Relaxed crystal structures

Pb7O(BO3)(CO3)3(OH)3 (P63mc), relaxed in r2SCAN+rVV10:
{"group": "P6_3mc", "cell": {"a": 10.405, "c": 8.679}, "sites": [["Pb", "2b", "1/3", "2/3", 0], ["Pb", "6c", 0.1655, 0.8345, 0.3632], ["Pb", "6c", 0.4583, 0.5417, 0.6654], ["H", "6c", 0.133, 0.867, 0.6683], ["B", "2b", "1/3", "2/3", 0.4106], ["C", "6c", 0.1675, 0.8325, 0.9367], ["O", "2b", "1/3", "2/3", 0.7422], ["O", "6c", 0.0974, 0.9026, 0.9119], ["O", "6c", 0.1806, 0.8194, 0.6167], ["O", "6c", 0.4097, 0.5903, 0.4106], ["O", "12d", 0.096, 0.4063, 0.9473]]}

Pb2O(CO3) (P212121), relaxed in r2SCAN+rVV10:
{"group": "P2_12_12_1", "cell": {"a": 8.987, "b": 9.22, "c": 5.115}, "sites": [["Pb", "4a", 0.2429, 0.8445, -0.0357], ["Pb", "4a", 0.5569, 0.0836, 0.0123], ["C", "4a", 0.4929, 0.401, -0.0091], ["O", "4a", 0.4823, 0.5415, 0.9837], ["O", "4a", 0.4921, 0.335, 0.2103], ["O", "4a", 0.5033, 0.3302, 0.7752], ["O", "4a", 0.3158, 0.0722, 0.0414]]}

Pb3O2(OH)2 (P-421c), relaxed in r2SCAN+rVV10:
{"group": "P-42_1c", "cell": {"a": 7.943, "c": 9.272}, "sites": [["Pb", "4c", 0, 0, 0.2796], ["Pb", "8e", 0.3035, 0.1339, 0.0014], ["O", "8e", 0.0773, 0.1984, 0.8742], ["O", "8e", 0.1019, 0.2608, 0.1702], ["H", "8e", 0.1555, 0.3346, 0.2419]]}

Pb3O2(OH)2 (C2/c), relaxed in r2SCAN+rVV10:
{"group": "C2/c", "cell": {"a": 20.101, "b": 4.789, "c": 5.754, "beta": 97.53}, "sites": [["Pb", "4e", 0, 0.2393, 0.25], ["Pb", "8f", 0.1408, 0.2469, 0.8688], ["O", "8f", 0.0709, 0.0249, 0.558], ["O", "8f", 0.2105, 0.0248, 0.1791], ["H", "8f", 0.231, 0.1718, 0.2814]]}

Pb3O2(CO3) (Cmc21), relaxed in r2SCAN+rVV10:
{"group": "Cmc2_1", "cell": {"a": 9.037, "b": 11.293, "c": 5.681}, "sites": [["Pb", "4a", 0, 0.1101, 0.748], ["Pb", "8b", 0.2964, 0.1054, 0.2597], ["O", "8b", 0.1549, -0.0022, 0.5044], ["C", "4a", 0, 0.6684, 0.7382], ["O", "4a", 0, 0.5595, 0.6614], ["O", "8b", 0.1246, 0.7198, 0.7743]]}

Pb5O3(CO3)2 (P21/c), relaxed in r2SCAN+rVV10:
{"group": "P2_1/c", "cell": {"a": 9.194, "b": 5.12, "c": 23.836, "beta": 91.75}, "sites": [["Pb", "4e", 0.075, 0.5899, 0.1767], ["Pb", "4e", 0.8302, 0.5214, 0.0588], ["Pb", "4e", 0.1367, 0.0091, 0.055], ["Pb", "4e", 0.5642, 0.0602, 0.1331], ["Pb", "4e", 0.3442, 0.1126, 0.2542], ["C", "4e", 0.3876, 0.5652, 0.1543], ["C", "4e", 0.8867, 0.0883, 0.155], ["O", "4e", 0.5276, 0.5588, 0.1487], ["O", "4e", 0.3207, 0.784, 0.1542], ["O", "4e", 0.3173, 0.3501, 0.1593], ["O", "4e", 0.0256, 0.0956, 0.1623], ["O", "4e", 0.8181, 0.8714, 0.1545], ["O", "4e", 0.8147, 0.3061, 0.149], ["O", "4e", 0.0541, 0.6159, 0.0854], ["O", "4e", 0.9096, 0.1368, 0.0353], ["O", "4e", 0.5678, 0.0328, 0.2243]]}

Pb3O2(CO3) (Pnma), relaxed in r2SCAN+rVV10:
{"group": "Pnma", "cell": {"a": 22.037, "b": 9.07, "c": 5.716}, "sites": [["Pb", "4c", 0.072, 0.25, 0.2079], ["Pb", "4c", 0.1857, 0.25, 0.7056], ["Pb", "8d", 0.1753, 0.5491, 0.2072], ["Pb", "8d", 0.0689, 0.5237, 0.709], ["O", "8d", 0.1288, 0.4016, 0.4579], ["O", "8d", 0.1291, 0.4022, 0.9547], ["C", "4c", 0.2051, 0.75, 0.7043], ["O", "4c", 0.1454, 0.75, 0.6983], ["O", "8d", 0.2329, 0.6256, 0.707], ["C", "4c", 0.0346, 0.75, 0.2328], ["O", "4c", 0.9779, 0.75, 0.2959], ["O", "8d", 0.0617, 0.626, 0.202]]}

Pb3O2(CO3) (Pna21), relaxed in r2SCAN+rVV10:
{"group": "Pna2_1", "cell": {"a": 22.029, "b": 5.726, "c": 9.067}, "sites": [["Pb", "4a", 0.0722, 0.2086, 0.2515], ["Pb", "4a", 0.1858, 0.7064, 0.25], ["Pb", "4a", 0.1768, 0.2002, 0.548], ["Pb", "4a", 0.1739, 0.2155, 0.9487], ["Pb", "4a", 0.0704, 0.7055, 0.5274], ["Pb", "4a", 0.0674, 0.7136, 0.9808], ["O", "4a", 0.1298, 0.4566, 0.4016], ["O", "4a", 0.128, 0.4607, 0.0978], ["O", "4a", 0.1289, 0.953, 0.4036], ["O", "4a", 0.1294, 0.9574, 0.0988], ["C", "4a", 0.2056, 0.7039, 0.7471], ["O", "4a", 0.146, 0.6972, 0.7469], ["O", "4a", 0.2335, 0.7477, 0.626], ["O", "4a", 0.2335, 0.6654, 0.8692], ["C", "4a", 0.0346, 0.2329, 0.7498], ["O", "4a", 0.9778, 0.2951, 0.7466], ["O", "4a", 0.0626, 0.196, 0.6277], ["O", "4a", 0.0609, 0.2091, 0.8755]]}

Pb3O2(CO3) (P21/m), relaxed in r2SCAN+rVV10:
{"group": "P2_1/m", "cell": {"a": 7.122, "b": 5.692, "c": 7.561, "beta": 99.3}, "sites": [["Pb", "2e", 0.1123, 0.25, 0.377], ["Pb", "2e", 0.1372, 0.25, 0.9125], ["Pb", "2e", 0.6261, 0.25, 0.7823], ["C", "2e", 0.6626, 0.25, 0.3447], ["O", "2e", 0.4829, 0.25, 0.2999], ["O", "2e", 0.7437, 0.25, 0.5126], ["O", "2e", 0.7756, 0.25, 0.2268], ["O", "4f", 0.1291, 0.5024, 0.1568]]}

Pb3O2(CO3) (Pnma), relaxed in r2SCAN+rVV10:
{"group": "Pbnm", "cell": {"a": 9.847, "b": 10.621, "c": 5.671}, "sites": [["Pb", "4c", 0.2458, 0.8648, 0.25], ["Pb", "4c", 0.006, 0.1164, 0.25], ["Pb", "4c", 0.7122, 0.9138, 0.25], ["C", "4c", 0.503, 0.1543, 0.25], ["O", "4c", 0.4055, 0.0756, 0.25], ["O", "4c", 0.6297, 0.1189, 0.25], ["O", "4c", 0.4817, 0.2747, 0.25], ["O", "8d", 0.1439, 0.9947, 0.5]]}

Pb2O(CO3) (P212121), relaxed in r2SCAN:
{"group": "P2_12_12_1", "cell": {"a": 9.412, "b": 9.29, "c": 5.154}, "sites": [["Pb", "4a", 0.2393, 0.8464, 0.9546], ["Pb", "4a", 0.5479, 0.0745, 0.0116], ["C", "4a", 0.5037, 0.3931, 0.9907], ["O", "4a", 0.4934, 0.5324, 0.9841], ["O", "4a", 0.4997, 0.3265, 0.2072], ["O", "4a", 0.517, 0.3233, 0.7763], ["O", "4a", 0.3172, 0.0683, 0.0428]]}

Pb3O2(CO3) (Pnma), relaxed in r2SCAN:
{"group": "Pnma", "cell": {"a": 22.283, "b": 9.15, "c": 5.764}, "sites": [["Pb", "4c", 0.0731, 0.25, 0.2255], ["Pb", "4c", 0.1854, 0.25, 0.7246], ["Pb", "8d", 0.1751, 0.5472, 0.2254], ["Pb", "8d", 0.0704, 0.5223, 0.7261], ["O", "8d", 0.1293, 0.4012, 0.4764], ["O", "8d", 0.1294, 0.4016, 0.9733], ["C", "4c", 0.2053, 0.75, 0.7238], ["O", "4c", 0.1462, 0.75, 0.7206], ["O", "8d", 0.2327, 0.6267, 0.7252], ["C", "4c", 0.0355, 0.75, 0.2408], ["O", "4c", 0.9778, 0.75, 0.276], ["O", "8d", 0.0631, 0.627, 0.2236]]}
